Relaxed surfaces of Ba2O (P-3m1)

Miller indices refer to the conventional cell with roughly a = 4.0 Å, c = 7.0 Å. A slab's termination, or an adsorbate's site, needn't be the most stable one. Unless it was free, the lattice is the bulk crystal's, which may come from another functional.

A (0001) slab (4 Ba and 2 O atoms), relaxed in RPBE:
6
Lattice="3.9687 0 0 -1.9843 3.437 0 0 0 26.1081" pbc="T T F"
Ba 1.984 1.146 7.561
O 0 0 9.555
Ba 0 2.291 10.788
Ba 1.984 1.146 15.32
O 0 0 16.553
Ba 0 2.291 18.547

A (0001) slab with N added as an adsorbate (12 Ba, 1 N and 6 O atoms), relaxed in RPBE with the first 9 atoms held:
19
Lattice="0 6.8739 0 -5.953 3.437 0 0 0 26.1081" pbc="T T F"
Ba -1.984 1.146 6.311
Ba -3.969 4.583 6.311
Ba 0 4.583 6.311
O 0 0 8.305
O -1.984 3.437 8.305
O -3.969 6.874 8.305
Ba -3.969 2.291 9.538
Ba 0 2.291 9.538
Ba -1.984 5.728 9.538
Ba -1.984 1.146 14.059
Ba -3.969 4.583 14.059
Ba 0 4.583 14.717
O 0 0.278 15.373
O -2.225 3.298 15.373
O -3.728 6.735 15.373
Ba 0 2.228 17.535
Ba -3.914 2.323 17.535
N 0 4.583 17.501
Ba -2.039 5.76 17.535

A (0001) slab (12 Ba and 6 O atoms), relaxed in RPBE with the first 9 atoms held:
18
Lattice="0 6.8739 0 -5.953 3.437 0 0 0 26.1081" pbc="T T F"
Ba -1.984 1.146 6.311
Ba -3.969 4.583 6.311
Ba 0 4.583 6.311
O 0 0 8.305
O -1.984 3.437 8.305
O -3.969 6.874 8.305
Ba -3.969 2.291 9.538
Ba 0 2.291 9.538
Ba -1.984 5.728 9.538
Ba -1.984 1.146 14.077
Ba -3.969 4.583 14.077
Ba 0 4.583 14.083
O 0 0.003 15.306
O -1.987 3.435 15.306
O -3.966 6.872 15.306
Ba -3.967 2.292 17.29
Ba 0 2.29 17.29
Ba -1.986 5.729 17.29
